Relaxed structures: I-42d ZnGeP2(110) on F-43m CuCl(110)

1 cell of ZnGeP2(110) on 2 of CuCl(110), with [1-1-1] along [1-1-2]; the film is strained by −0.2% and −1.9% in the plane and +0.5% along its normal. The learned potential PET-MAD placed the film on the substrate, for up to three pairs of terminations. DFT then relaxed up to 6 Å on each side of the interface, with the rest of the substrate held and the rest of the film rigid, and the same atoms of each slab alone.

The interface (24 Cl, 24 Cu, 12 Ge, 24 P and 12 Zn atoms), relaxed in r2SCAN+rVV10:
96
Lattice="3.7683 5.3291 0 -3.7683 5.3291 0 0 0 57.6" pbc="T T F"
Cl 0.012 3.621 6.566
Cl 0.012 8.95 6.566
Cu -1.87 2.866 7.632
Cu 1.899 2.866 7.632
Cu 0.015 4.483 8.603
Cu 0.015 9.812 8.603
Cl -1.877 6.169 8.706
Cl 1.891 6.169 8.706
Cu -1.888 7.871 10.173
Cu 1.88 7.871 10.173
Cl -0.001 3.783 10.738
Cl -0.001 9.112 10.738
Cu 0 0 12.427
Cu 0 5.329 12.427
Cl -1.884 6.661 12.427
Cl 1.884 6.661 12.427
Cu -1.884 2.665 14.311
Cu 1.884 2.665 14.311
Cl 0 3.997 14.311
Cl 0 9.326 14.311
Cu 0 0 16.195
Cu 0 5.329 16.195
Cl -1.884 6.661 16.195
Cl 1.884 6.661 16.195
Cu -1.884 2.665 18.079
Cu 1.884 2.665 18.079
Cl 0 3.997 18.079
Cl 0 9.326 18.079
Cu 0 0 19.963
Cu 0 5.329 19.963
Cl -1.884 6.661 19.963
Cl 1.884 6.661 19.963
Cu -1.884 2.665 21.847
Cu 1.884 2.665 21.847
Cl 0 3.997 21.847
Cl 0 9.326 21.847
Cu 3.643 5.428 23.636
Cu 0.106 5.51 23.56
Cl -1.904 6.635 23.682
Cl 1.89 6.836 23.868
Cl -0.004 4.037 25.42
Cu 1.864 2.726 25.506
Cl -0.022 9.365 25.525
Cu -1.872 2.857 26.12
Cl -1.882 6.617 27.314
Cu -0.483 4.777 27.554
Cl 1.816 6.464 27.599
Cu -3.218 4.764 27.668
P -0.007 3.659 29.346
P 0.046 8.932 29.431
Zn -1.92 7.694 29.617
Ge 1.975 7.683 29.67
Zn -0.004 4.807 31.37
P -1.863 6.21 31.406
P 1.884 6.174 31.396
Ge 0.022 10.201 31.387
P 0.026 3.54 33.341
Ge -1.864 7.527 33.325
Zn 1.896 7.519 33.331
P 0.009 8.881 33.304
P -1.857 6.209 35.237
Ge 0.015 4.857 35.253
P 1.888 6.204 35.267
Zn 0.018 10.183 35.253
P 0.005 3.541 37.168
Zn -1.867 7.52 37.183
Ge 1.902 7.521 37.181
P 0.029 8.872 37.2
Zn 0.018 4.854 39.114
P -1.88 6.204 39.128
P 1.912 6.209 39.098
Ge 0.015 10.186 39.114
Ge -1.866 7.521 41.041
Zn 1.901 7.52 41.044
P 0.005 8.87 41.028
P 0.029 3.543 41.06
Ge 0.015 4.857 42.974
P -1.857 6.209 42.958
P 1.888 6.204 42.988
Zn 0.018 10.183 42.974
P 0.005 3.541 44.889
Zn -1.867 7.52 44.904
Ge 1.902 7.521 44.902
P 0.029 8.872 44.92
Zn 0.006 4.868 46.815
P -1.88 6.234 46.847
P 1.917 6.216 46.841
Ge 0.029 10.191 46.823
P 0.028 8.862 48.725
P -0.008 3.551 48.78
Ge -1.882 7.555 48.79
Zn 1.902 7.457 48.888
Ge 0.115 5.267 50.307
Zn -0.055 10.54 50.312
P -1.83 6.372 50.794
P 1.877 6.366 51.043

The strained slab of I-42d ZnGeP2(110) alone (12 Ge, 24 P and 12 Zn atoms), relaxed in r2SCAN+rVV10:
48
Lattice="3.7683 5.3291 0 -3.7683 5.3291 0 0 0 35.84" pbc="T T F"
P 0.001 3.709 6.94
P 0.065 9.059 7.214
Ge -1.754 2.625 7.714
Zn -1.923 7.904 7.701
Zn -0.008 4.793 9.106
P 1.862 6.217 9.207
Ge 0.001 10.233 9.212
P -1.863 6.214 9.27
P 0.002 8.914 11.145
P 0.033 3.559 11.154
Ge -1.853 7.539 11.18
Zn 1.883 7.544 11.18
Ge 0.013 4.868 13.096
P -1.859 6.22 13.079
P 1.886 6.215 13.11
Zn 0.016 10.194 13.095
P 0.003 3.552 15.01
Zn -1.869 7.531 15.025
Ge 1.9 7.532 15.023
P 0.027 8.883 15.042
P 1.909 6.22 16.94
Zn 0.016 4.865 16.956
P -1.882 6.215 16.97
Ge 0.013 10.197 16.956
P 0.027 3.554 18.902
Ge -1.869 7.532 18.883
Zn 1.899 7.531 18.886
P 0.003 8.881 18.871
Ge 0.013 4.868 20.816
P -1.859 6.22 20.8
P 1.886 6.215 20.83
Zn 0.016 10.194 20.816
P 0.003 3.552 22.731
Zn -1.869 7.531 22.746
Ge 1.9 7.532 22.744
P 0.027 8.883 22.762
Zn 0.004 4.879 24.657
P -1.882 6.245 24.689
P 1.915 6.226 24.683
Ge 0.027 10.202 24.666
P -0.01 3.562 26.622
Ge -1.885 7.566 26.632
P 0.026 8.873 26.568
Zn 1.899 7.468 26.731
Ge 0.113 5.278 28.149
Zn -0.057 10.551 28.154
P -1.833 6.383 28.636
P 1.875 6.377 28.885
